Relaxed structures from a DFT study of the reaction N-H* + Mo(NtBu)2(NMe2)2 → N-Mo(NtBu)2(NMe2)* + HNMe2 (first ligand exchange) on β-Si3N4(0001) with 6.0 NH2 and 6.0 NH per nm²

They can include metastable forms and reference structures, such as a clean host or a free molecule. Learned potentials proposed many of the starting structures, and made any amorphous part.

A slab (C12H75MoN73Si45), relaxed in r2SCAN+rVV10 with the first 60 atoms held:
206
Lattice="13.1581 0 0 -6.5791 11.3953 0 0 0 30" pbc="T T F"
H 10.907 0.976 6
H 6.859 1.361 6
H 1.971 1.461 6
H 4.328 4.775 6
H 0.28 5.159 6
H 8.55 5.26 6
H -2.251 8.573 6
H 6.859 8.958 6
H 1.971 9.058 6
H 4.546 1.866 6.36
H -0.657 2.727 6.36
H 9.269 3.005 6.359
H -2.033 5.664 6.36
H 5.922 6.525 6.36
H 2.689 6.803 6.359
H 4.546 9.463 6.36
H -0.657 10.323 6.36
H -3.89 10.602 6.359
N 8.772 0 7.197
Si 10.487 0.212 7.197
Si 7.731 1.379 7.197
Si 1.52 2.207 7.197
N -0.203 2.392 7.197
N 4.609 2.426 7.197
N 8.752 2.779 7.197
N 2.193 3.798 7.197
Si 3.908 4.011 7.197
Si 1.152 5.177 7.197
Si 8.099 6.006 7.197
N -1.97 6.225 7.197
N 6.376 6.191 7.197
N 2.173 6.577 7.197
N -4.386 7.597 7.197
Si -2.672 7.809 7.197
Si 7.731 8.975 7.197
Si 1.52 9.804 7.197
N -0.203 9.989 7.197
N 4.609 10.023 7.197
N -4.406 10.375 7.197
N 4.386 0 8.649
N 10.985 1.02 8.649
N 1.97 1.372 8.649
N 6.783 1.406 8.649
Si 5.059 1.591 8.649
Si -1.152 2.42 8.649
Si 9.251 3.586 8.649
N -2.193 3.799 8.649
N 4.406 4.818 8.649
N 0.203 5.205 8.649
N 8.549 5.171 8.649
Si -1.52 5.389 8.649
Si 5.427 6.218 8.649
Si 2.672 7.384 8.649
N 4.386 7.597 8.649
N -2.173 8.617 8.649
N 1.97 8.969 8.649
N 6.782 9.003 8.649
Si 5.059 9.188 8.649
Si -1.152 10.017 8.649
Si -3.908 11.183 8.649
N 8.771 -0.001 10.118
Si 10.489 0.203 10.1
Si 7.739 1.39 10.098
Si 1.506 2.209 10.101
N -0.219 2.394 10.095
N 4.614 2.411 10.094
N 8.76 2.793 10.095
N 2.192 3.8 10.129
Si 3.913 3.997 10.1
Si 1.158 5.189 10.102
Si 8.086 6.006 10.101
N -1.961 6.21 10.096
N 6.36 6.189 10.095
N 2.18 6.593 10.097
N -4.384 7.595 10.125
Si -2.664 7.796 10.1
Si 7.741 8.984 10.098
Si 1.508 9.806 10.101
N -0.217 9.984 10.098
N 4.614 10.009 10.101
N -4.399 10.389 10.093
N 10.977 1.013 11.549
N 6.793 1.417 11.545
N 1.956 1.378 11.554
Si 5.077 1.583 11.553
Si -1.165 2.408 11.557
Si 9.243 3.599 11.561
N 4.408 4.799 11.556
N 0.216 5.217 11.558
N 8.533 5.175 11.554
Si -1.505 5.387 11.561
Si 5.416 6.202 11.556
Si 2.666 7.4 11.559
N -2.17 8.599 11.551
N 1.961 8.978 11.561
N 6.797 9.001 11.55
Si 5.079 9.181 11.558
Si -1.16 9.999 11.562
Si -3.909 11.201 11.552
N -2.19 11.39 11.65
N -2.195 3.8 11.658
N 4.386 7.593 11.66
N -0.16 2.402 12.939
N 4.566 2.448 12.934
N 8.731 2.734 12.945
N 6.423 6.21 12.939
N -2.003 6.261 12.945
N 2.173 6.523 12.946
N 4.594 10.073 12.933
N -4.413 10.332 12.933
Si 10.481 0.239 13.019
Si 7.71 1.361 13.015
Si 1.536 2.203 13.02
Si 3.897 4.014 13.015
Si 1.142 5.155 13.021
Si 8.121 6.007 13.016
Si -2.677 7.831 13.019
Si 7.735 8.96 13.003
Si 1.531 9.837 13.009
N -0.161 9.986 12.952
N 8.778 0.01 13.133
N 2.192 3.795 13.181
N -4.384 7.595 13.166
H 4.168 1.814 13.625
H 9.484 2.685 13.631
H -0.514 3.053 13.639
H -2.421 5.63 13.629
H 2.943 6.441 13.611
H 6.068 6.87 13.628
H -3.652 10.278 13.611
H -0.508 10.642 13.653
H 4.609 9.54 13.794
N 6.71 1.216 14.405
N 2.102 1.379 14.431
N 4.339 4.913 14.426
N 0.146 5.081 14.431
N 8.685 5.187 14.426
N -2.292 8.753 14.42
N 6.762 8.898 14.439
N 10.89 1.101 14.451
H 1.466 8.106 14.493
H 2.955 8.742 14.468
N 1.97 8.992 14.509
H 1.8 0.427 14.573
H 6.061 1.957 14.618
H 8.374 4.24 14.58
H 5.324 5.092 14.564
H -0.522 5.823 14.581
H 11.866 1.268 14.651
H -1.34 8.976 14.685
H 6.275 9.734 14.728
H 7.213 0.885 15.224
H -2.846 8.51 15.228
H 7.268 8.515 15.226
H 10.376 0.764 15.26
H 2.049 1.918 15.284
H 3.906 4.581 15.277
H 0.631 4.837 15.282
H 8.667 5.727 15.279
H 3.2 7.203 15.933
H 9.422 2.706 16.013
H 4.951 7.361 15.96
H 7.677 2.759 16.319
H 0.719 7.277 16.399
H -1.032 7.478 16.4
N 3.917 9.144 16.384
C 4.027 7.698 16.451
N 0.068 9.277 16.516
N 8.669 0.23 16.752
C 8.657 2.682 16.791
C -0.097 7.873 16.825
Mo 2.014 9.85 16.816
H -0.906 11.106 16.808
H 5.944 9.309 16.903
H -1.951 9.687 16.927
H 5.015 10.815 17.024
C 4.971 9.737 17.18
C -0.951 10.077 17.167
H 8.797 3.552 17.439
H 4.037 7.322 17.487
C 8.771 1.401 17.626
H 10.936 1.521 17.595
H -0.109 7.674 17.91
H 6.673 1.419 18.167
C 10.134 1.404 18.326
H 4.841 9.556 18.262
H -0.86 10.086 18.266
N 2.063 9.435 18.518
C 7.645 1.372 18.661
H 10.289 0.473 18.869
H 10.193 2.238 19.03
H 7.689 0.451 19.241
H 7.73 2.225 19.34
H 1.974 6.924 19.354
H 3.618 7.507 19.66
C 2.082 9.023 19.896
C 2.58 7.574 19.988
H -0.012 8.429 19.96
H 4.021 9.912 20.317
H 0.269 10.118 20.403
C 0.664 9.104 20.485
C 3.008 9.929 20.719
H 2.649 10.959 20.713
H 2.517 7.216 21.018
H 0.686 8.826 21.541
H 3.041 9.583 21.754

A slab (C12H75MoN73Si45), relaxed in r2SCAN+rVV10 with the first 60 atoms held:
206
Lattice="13.1581 0 0 -6.5791 11.3953 0 0 0 30" pbc="T T F"
H 10.907 0.976 6
H 6.859 1.361 6
H 1.971 1.461 6
H 4.328 4.775 6
H 0.28 5.159 6
H 8.55 5.26 6
H -2.251 8.573 6
H 6.859 8.958 6
H 1.971 9.058 6
H 4.546 1.866 6.36
H -0.657 2.727 6.36
H 9.269 3.005 6.359
H -2.033 5.664 6.36
H 5.922 6.525 6.36
H 2.689 6.803 6.359
H 4.546 9.463 6.36
H -0.657 10.323 6.36
H -3.89 10.602 6.359
N 8.772 0 7.197
Si 10.487 0.212 7.197
Si 7.731 1.379 7.197
Si 1.52 2.207 7.197
N -0.203 2.392 7.197
N 4.609 2.426 7.197
N 8.752 2.779 7.197
N 2.193 3.798 7.197
Si 3.908 4.011 7.197
Si 1.152 5.177 7.197
Si 8.099 6.006 7.197
N -1.97 6.225 7.197
N 6.376 6.191 7.197
N 2.173 6.577 7.197
N -4.386 7.597 7.197
Si -2.672 7.809 7.197
Si 7.731 8.975 7.197
Si 1.52 9.804 7.197
N -0.203 9.989 7.197
N 4.609 10.023 7.197
N -4.406 10.375 7.197
N 4.386 0 8.649
N 10.985 1.02 8.649
N 1.97 1.372 8.649
N 6.783 1.406 8.649
Si 5.059 1.591 8.649
Si -1.152 2.42 8.649
Si 9.251 3.586 8.649
N -2.193 3.799 8.649
N 4.406 4.818 8.649
N 0.203 5.205 8.649
N 8.549 5.171 8.649
Si -1.52 5.389 8.649
Si 5.427 6.218 8.649
Si 2.672 7.384 8.649
N 4.386 7.597 8.649
N -2.173 8.617 8.649
N 1.97 8.969 8.649
N 6.782 9.003 8.649
Si 5.059 9.188 8.649
Si -1.152 10.017 8.649
Si -3.908 11.183 8.649
N 8.771 -0.001 10.119
Si 10.489 0.203 10.1
Si 7.739 1.39 10.098
Si 1.506 2.209 10.101
N -0.219 2.394 10.095
N 4.614 2.411 10.094
N 8.76 2.793 10.095
N 2.192 3.8 10.13
Si 3.913 3.997 10.1
Si 1.158 5.189 10.102
Si 8.086 6.006 10.101
N -1.961 6.21 10.096
N 6.36 6.189 10.095
N 2.18 6.593 10.097
N -4.384 7.595 10.125
Si -2.664 7.796 10.1
Si 7.741 8.984 10.098
Si 1.508 9.806 10.101
N -0.217 9.985 10.098
N 4.614 10.009 10.101
N -4.399 10.389 10.093
N 10.977 1.013 11.549
N 6.793 1.417 11.545
N 1.956 1.379 11.554
Si 5.077 1.583 11.553
Si -1.165 2.408 11.557
Si 9.243 3.599 11.561
N 4.408 4.799 11.556
N 0.216 5.218 11.558
N 8.533 5.175 11.554
Si -1.505 5.387 11.561
Si 5.416 6.202 11.556
Si 2.666 7.4 11.559
N -2.17 8.6 11.551
N 1.96 8.978 11.561
N 6.797 9.001 11.55
Si 5.078 9.18 11.558
Si -1.16 9.999 11.562
Si -3.909 11.201 11.552
N -2.19 11.391 11.65
N -2.195 3.8 11.658
N 4.386 7.593 11.66
N -0.16 2.403 12.939
N 4.566 2.448 12.934
N 8.732 2.733 12.945
N 6.423 6.21 12.939
N -2.004 6.261 12.945
N 2.173 6.523 12.946
N 4.593 10.072 12.932
N -4.413 10.332 12.933
Si 10.482 0.238 13.019
Si 7.71 1.361 13.015
Si 1.536 2.203 13.02
Si 3.897 4.015 13.015
Si 1.142 5.155 13.021
Si 8.12 6.007 13.016
Si -2.677 7.831 13.019
Si 7.734 8.96 13.003
Si 1.531 9.837 13.009
N -0.161 9.987 12.952
N 8.779 0.01 13.133
N 2.192 3.795 13.182
N -4.384 7.595 13.166
H 4.168 1.814 13.625
H 9.485 2.684 13.631
H -0.514 3.053 13.638
H -2.422 5.63 13.629
H 2.942 6.441 13.611
H 6.067 6.87 13.628
H -3.652 10.277 13.611
H -0.508 10.643 13.653
H 4.611 9.539 13.794
N 6.71 1.217 14.406
N 2.102 1.38 14.431
N 4.339 4.914 14.426
N 0.146 5.082 14.431
N 8.685 5.187 14.425
N -2.293 8.754 14.42
N 6.762 8.898 14.439
N 10.893 1.1 14.451
H 1.466 8.106 14.494
H 2.955 8.744 14.47
N 1.97 8.992 14.51
H 1.801 0.427 14.574
H 11.868 1.267 14.648
H 6.061 1.959 14.617
H 8.376 4.238 14.576
H 5.324 5.091 14.565
H -0.522 5.822 14.584
H -1.34 8.977 14.683
H 6.276 9.736 14.728
H 7.214 0.887 15.225
H -2.845 8.509 15.229
H 7.266 8.513 15.226
H 10.38 0.762 15.261
H 2.053 1.919 15.284
H 3.904 4.584 15.277
H 0.629 4.831 15.282
H 8.662 5.725 15.28
H 3.184 7.199 15.939
H 9.435 2.706 16.007
H 4.937 7.346 15.97
H 7.691 2.763 16.316
H 0.703 7.282 16.398
H -1.046 7.493 16.415
N 3.913 9.137 16.388
C 4.014 7.69 16.458
N 0.065 9.286 16.515
N 8.677 0.232 16.75
C 8.672 2.684 16.786
C -0.105 7.884 16.83
Mo 2.013 9.852 16.817
H -0.902 11.12 16.801
H 5.94 9.287 16.909
H -1.952 9.706 16.924
H 5.023 10.801 17.024
C 4.97 9.724 17.184
C -0.952 10.092 17.163
H 8.815 3.554 17.433
H 4.018 7.315 17.495
C 8.785 1.403 17.622
H 10.95 1.516 17.586
H -0.109 7.688 17.915
H 6.688 1.428 18.168
C 10.149 1.402 18.32
H 4.837 9.547 18.265
H -0.861 10.105 18.262
N 2.058 9.44 18.519
C 7.661 1.38 18.66
H 10.302 0.471 18.863
H 10.212 2.237 19.022
H 7.704 0.459 19.241
H 7.75 2.233 19.337
H 1.935 6.931 19.364
H 3.587 7.493 19.664
C 2.072 9.03 19.899
C 2.551 7.575 19.994
H -0.03 8.467 19.964
H 4.024 9.895 20.315
H 0.276 10.151 20.407
C 0.656 9.133 20.488
C 3.011 9.927 20.718
H 2.667 10.961 20.71
H 2.486 7.223 21.026
H 0.675 8.853 21.544
H 3.04 9.582 21.754

A slab (C12H75MoN73Si45), relaxed in r2SCAN+rVV10 with the first 60 atoms held:
206
Lattice="13.1581 0 0 -6.5791 11.3953 0 0 0 30" pbc="T T F"
H 10.907 0.976 6
H 6.859 1.361 6
H 1.971 1.461 6
H 4.328 4.775 6
H 0.28 5.159 6
H 8.55 5.26 6
H -2.251 8.573 6
H 6.859 8.958 6
H 1.971 9.058 6
H 4.546 1.866 6.36
H -0.657 2.727 6.36
H 9.269 3.005 6.359
H -2.033 5.664 6.36
H 5.922 6.525 6.36
H 2.689 6.803 6.359
H 4.546 9.463 6.36
H -0.657 10.323 6.36
H -3.89 10.602 6.359
N 8.772 0 7.197
Si 10.487 0.212 7.197
Si 7.731 1.379 7.197
Si 1.52 2.207 7.197
N -0.203 2.392 7.197
N 4.609 2.426 7.197
N 8.752 2.779 7.197
N 2.193 3.798 7.197
Si 3.908 4.011 7.197
Si 1.152 5.177 7.197
Si 8.099 6.006 7.197
N -1.97 6.225 7.197
N 6.376 6.191 7.197
N 2.173 6.577 7.197
N -4.386 7.597 7.197
Si -2.672 7.809 7.197
Si 7.731 8.975 7.197
Si 1.52 9.804 7.197
N -0.203 9.989 7.197
N 4.609 10.023 7.197
N -4.406 10.375 7.197
N 4.386 0 8.649
N 10.985 1.02 8.649
N 1.97 1.372 8.649
N 6.783 1.406 8.649
Si 5.059 1.591 8.649
Si -1.152 2.42 8.649
Si 9.251 3.586 8.649
N -2.193 3.799 8.649
N 4.406 4.818 8.649
N 0.203 5.205 8.649
N 8.549 5.171 8.649
Si -1.52 5.389 8.649
Si 5.427 6.218 8.649
Si 2.672 7.384 8.649
N 4.386 7.597 8.649
N -2.173 8.617 8.649
N 1.97 8.969 8.649
N 6.782 9.003 8.649
Si 5.059 9.188 8.649
Si -1.152 10.017 8.649
Si -3.908 11.183 8.649
N 8.773 0 10.127
Si 10.494 0.2 10.102
Si 7.739 1.39 10.1
Si 1.506 2.208 10.102
N -0.219 2.392 10.095
N 4.616 2.414 10.094
N 8.76 2.792 10.094
N 2.193 3.799 10.133
Si 3.914 3.999 10.102
Si 1.159 5.189 10.102
Si 8.085 6.006 10.102
N -1.962 6.211 10.095
N 6.36 6.19 10.095
N 2.182 6.59 10.095
N -4.386 7.597 10.132
Si -2.665 7.797 10.102
Si 7.738 8.987 10.102
Si 1.506 9.805 10.101
N -0.219 9.988 10.094
N 4.618 10.009 10.095
N -4.399 10.389 10.095
N 6.793 1.419 11.55
N 4.385 0 11.647
N 10.993 1 11.555
N 1.952 1.377 11.558
Si 5.075 1.586 11.554
Si -1.163 2.407 11.557
Si 9.245 3.599 11.558
N 4.412 4.802 11.558
N 0.216 5.218 11.557
N 8.532 5.174 11.557
Si -1.504 5.383 11.557
Si 5.416 6.208 11.557
Si 2.667 7.402 11.557
N -2.168 8.599 11.557
N 1.952 8.974 11.555
N 6.796 9.017 11.557
Si 5.075 9.186 11.559
Si -1.163 10.005 11.555
Si -3.911 11.199 11.556
N 10.964 3.797 11.651
N 4.387 7.599 11.652
N -0.154 2.426 12.937
N 4.559 2.451 12.936
N 8.746 2.725 12.939
N -2.017 6.249 12.939
N 6.424 6.222 12.939
N 2.174 6.526 12.938
N -0.16 10.015 12.936
N 4.564 10.051 12.943
N -4.401 10.322 12.939
Si 10.472 0.229 13.021
Si 7.719 1.357 13.014
Si 1.539 2.211 13.02
Si 3.9 4.025 13.021
Si 1.146 5.164 13.019
Si 8.118 6.007 13.019
Si -2.678 7.823 13.02
Si 7.728 8.959 13.017
Si 1.534 9.806 13.018
N 2.195 3.8 13.189
N -4.383 7.596 13.187
N 2.193 11.393 13.17
H 4.146 1.817 13.618
H 9.51 2.666 13.613
H -0.492 3.11 13.614
H -2.431 5.617 13.623
H 2.922 6.493 13.629
H 6.087 6.905 13.617
H 4.135 9.418 13.617
H -3.642 10.274 13.618
H -0.49 10.702 13.615
N 10.911 1.151 14.406
N 6.719 1.263 14.415
N 2.096 1.377 14.431
N 4.351 4.922 14.431
N 0.144 5.097 14.426
N 8.672 5.169 14.431
N -2.234 8.724 14.427
N 6.723 8.894 14.423
N 2.083 8.983 14.43
H 11.884 1.385 14.529
H 6.05 2.008 14.544
H 8.356 4.215 14.542
H 5.333 5.133 14.544
H -1.255 8.945 14.548
H 6.051 9.641 14.531
H 1.782 0.426 14.561
H -0.52 5.845 14.564
H 1.746 8.044 14.586
H 10.46 0.945 15.287
H 7.238 1.067 15.266
H 2.026 1.913 15.285
H 3.945 4.577 15.29
H 0.633 4.867 15.279
H 8.563 5.696 15.287
H -2.656 8.406 15.288
H 7.22 8.711 15.284
H 2.079 9.543 15.276
H 4.19 8.782 16.042
H -0.31 2.223 16.336
H 4.862 10.393 16.35
H 6.986 3.03 16.532
H -1.533 3.485 16.506
H 8.733 3.086 16.832
C 4.369 9.539 16.813
H 5.748 1.013 17.046
C -0.752 2.936 17.034
C 7.78 2.746 17.237
H 2.154 8.095 17.181
H 0.023 3.642 17.344
N 7.801 1.304 17.422
N 3.112 9.954 17.419
H 5.048 9.104 17.563
C 6.498 0.796 17.818
N 10.758 1.364 17.838
H -0.051 11.106 17.942
C 2.393 8.82 17.971
Mo 9.37 0.352 18.188
H 0.134 0.606 18.187
H 7.588 3.277 18.182
C 11.845 2.215 18.264
H 1.457 9.136 18.434
H 2.991 8.3 18.735
H 6.157 1.239 18.767
H 10.543 3.857 18.813
C -0.226 1.346 18.904
H 0.619 1.964 19.219
C -1.843 3.238 19.273
H -1.036 3.887 19.622
H 12.535 0.822 19.774
N 9.084 0.165 19.905
H 10.877 2.725 20.131
H 0.603 10.275 21.246
C 8.956 0.122 21.334
H 7.21 1.406 21.347
H 2.116 9.365 21.373
H 8.745 2.272 21.511
H 4.324 10.607 21.607
H 10.911 0.978 21.722
C 1.589 10.257 21.714
C 8.202 1.372 21.802
C 10.348 0.077 21.973
H 1.461 10.196 22.797
H 8.088 1.367 22.889
H 10.27 0.009 23.06

A slab (C12H75MoN73Si45), relaxed in r2SCAN+rVV10 with the first 60 atoms held:
206
Lattice="13.1581 0 0 -6.5791 11.3953 0 0 0 30" pbc="T T F"
H 10.907 0.976 6
H 6.859 1.361 6
H 1.971 1.461 6
H 4.328 4.775 6
H 0.28 5.159 6
H 8.55 5.26 6
H -2.251 8.573 6
H 6.859 8.958 6
H 1.971 9.058 6
H 4.546 1.866 6.36
H -0.657 2.727 6.36
H 9.268 3.005 6.359
H -2.033 5.664 6.36
H 5.922 6.525 6.36
H 2.69 6.803 6.359
H 4.546 9.463 6.36
H -0.657 10.323 6.36
H -3.89 10.602 6.359
N 8.772 0 7.197
Si 10.487 0.212 7.197
Si 7.731 1.378 7.197
Si 1.52 2.207 7.197
N -0.203 2.392 7.197
N 4.609 2.426 7.197
N 8.752 2.779 7.197
N 2.193 3.798 7.197
Si 3.908 4.011 7.197
Si 1.152 5.177 7.197
Si 8.099 6.006 7.197
N -1.97 6.225 7.197
N 6.376 6.19 7.197
N 2.173 6.577 7.197
N -4.386 7.597 7.197
Si -2.672 7.809 7.197
Si 7.731 8.975 7.197
Si 1.52 9.804 7.197
N -0.203 9.989 7.197
N 4.609 10.023 7.197
N -4.406 10.375 7.197
N 4.386 0 8.649
N 10.985 1.02 8.649
N 1.97 1.372 8.649
N 6.782 1.406 8.649
Si 5.059 1.591 8.649
Si -1.152 2.42 8.649
Si 9.251 3.586 8.649
N -2.193 3.798 8.649
N 4.406 4.818 8.649
N 0.203 5.205 8.649
N 8.549 5.171 8.649
Si -1.52 5.39 8.649
Si 5.427 6.218 8.649
Si 2.672 7.384 8.649
N 4.386 7.597 8.649
N -2.173 8.617 8.649
N 1.97 8.969 8.649
N 6.782 9.003 8.649
Si 5.059 9.188 8.649
Si -1.152 10.017 8.649
Si -3.908 11.183 8.649
N 8.773 0 10.128
Si 10.494 0.2 10.102
Si 7.739 1.39 10.1
Si 1.506 2.208 10.102
N -0.219 2.393 10.095
N 4.616 2.414 10.094
N 8.76 2.792 10.095
N 2.193 3.799 10.132
Si 3.914 3.999 10.103
Si 1.159 5.189 10.102
Si 8.085 6.006 10.102
N -1.962 6.211 10.096
N 6.36 6.19 10.096
N 2.182 6.59 10.095
N -4.387 7.597 10.132
Si -2.665 7.797 10.102
Si 7.737 8.987 10.102
Si 1.506 9.805 10.101
N -0.219 9.989 10.094
N 4.618 10.01 10.096
N -4.399 10.389 10.095
N 4.386 0.001 11.648
N 10.993 1.001 11.556
N 1.953 1.377 11.556
N 6.793 1.418 11.55
Si 5.075 1.588 11.555
Si -1.162 2.407 11.558
Si 9.244 3.599 11.559
N 4.411 4.803 11.558
N 0.216 5.217 11.557
N 8.532 5.174 11.557
Si -1.505 5.384 11.558
Si 5.416 6.208 11.557
Si 2.666 7.402 11.557
N -2.169 8.6 11.556
N 1.952 8.973 11.554
N 6.795 9.017 11.558
Si 5.074 9.186 11.559
Si -1.164 10.006 11.555
Si -3.911 11.199 11.556
N 10.964 3.797 11.654
N 4.386 7.598 11.652
N -0.153 2.422 12.94
N 4.565 2.454 12.938
N 8.745 2.724 12.942
N 6.423 6.22 12.94
N -2.015 6.251 12.94
N 2.171 6.526 12.939
N -0.161 10.013 12.936
N 4.564 10.05 12.944
N -4.402 10.322 12.939
Si 10.473 0.228 13.02
Si 7.719 1.355 13.014
Si 1.542 2.21 13.018
Si 3.9 4.027 13.02
Si 1.145 5.162 13.019
Si 8.119 6.009 13.018
Si -2.679 7.825 13.019
Si 7.727 8.96 13.017
Si 1.533 9.805 13.017
N 2.195 3.8 13.188
N -4.383 7.598 13.185
N 2.193 11.392 13.168
H 4.147 1.82 13.619
H 9.509 2.661 13.615
H -0.49 3.104 13.618
H -2.433 5.619 13.622
H 2.92 6.495 13.629
H 6.085 6.899 13.621
H 4.133 9.416 13.617
H -3.643 10.275 13.618
H -0.491 10.698 13.617
N 10.907 1.146 14.413
N 6.72 1.25 14.417
N 2.112 1.377 14.423
N 4.343 4.926 14.432
N 0.144 5.093 14.429
N 8.68 5.173 14.425
N -2.24 8.726 14.429
N 6.723 8.895 14.425
N 2.084 8.985 14.43
H 11.882 1.376 14.533
H 8.378 4.215 14.533
H 6.049 9.64 14.53
H 1.802 0.425 14.559
H 6.052 1.993 14.563
H 5.325 5.126 14.561
H -0.519 5.843 14.565
H 1.745 8.048 14.591
H -1.261 8.941 14.557
H 10.481 0.88 15.291
H 7.242 1.036 15.261
H 2.051 1.914 15.277
H 3.919 4.589 15.286
H 0.64 4.875 15.282
H 8.579 5.693 15.286
H -2.663 8.392 15.284
H 7.221 8.719 15.287
H 2.085 9.548 15.273
H 4.124 8.667 16.08
H -0.05 1.693 16.403
H 7.36 3.093 16.352
H 4.893 10.225 16.429
H -1.06 3.141 16.501
H 9.111 2.964 16.598
C 4.329 9.402 16.867
H 5.908 1.305 17.084
C -0.375 2.501 17.061
C 8.14 2.794 17.064
H 2.018 8.107 17.157
H 0.502 3.09 17.346
N 7.989 1.391 17.415
N 3.085 9.9 17.437
H 4.953 8.916 17.632
C 6.642 1.094 17.873
N 10.935 1.197 17.895
H 8.051 3.448 17.945
C 2.268 8.818 17.956
H 6.543 0.038 18.134
Mo 9.456 0.315 18.213
C -1.051 1.93 18.312
H 0.184 0.151 18.366
H 1.333 9.197 18.371
H -2.161 3.741 18.735
H 2.792 8.262 18.748
H 6.374 1.689 18.759
C -0.098 0.97 19.031
C -1.475 3.065 19.249
H 0.808 1.493 19.343
H -0.604 3.635 19.581
N 9.106 0.15 19.923
H 12.575 0.546 19.912
H 11.174 2.657 20.124
C 8.954 0.169 21.349
H 7.382 1.66 21.293
H 0.461 10.553 21.268
H 9.01 2.334 21.45
H 1.845 9.465 21.453
H 10.994 0.789 21.744
H 4.189 10.43 21.693
C 8.356 1.519 21.764
C 1.429 10.427 21.755
C 3.741 11.371 22.016
H 8.231 1.567 22.848
H 1.277 10.419 22.837
H 3.638 11.354 23.104
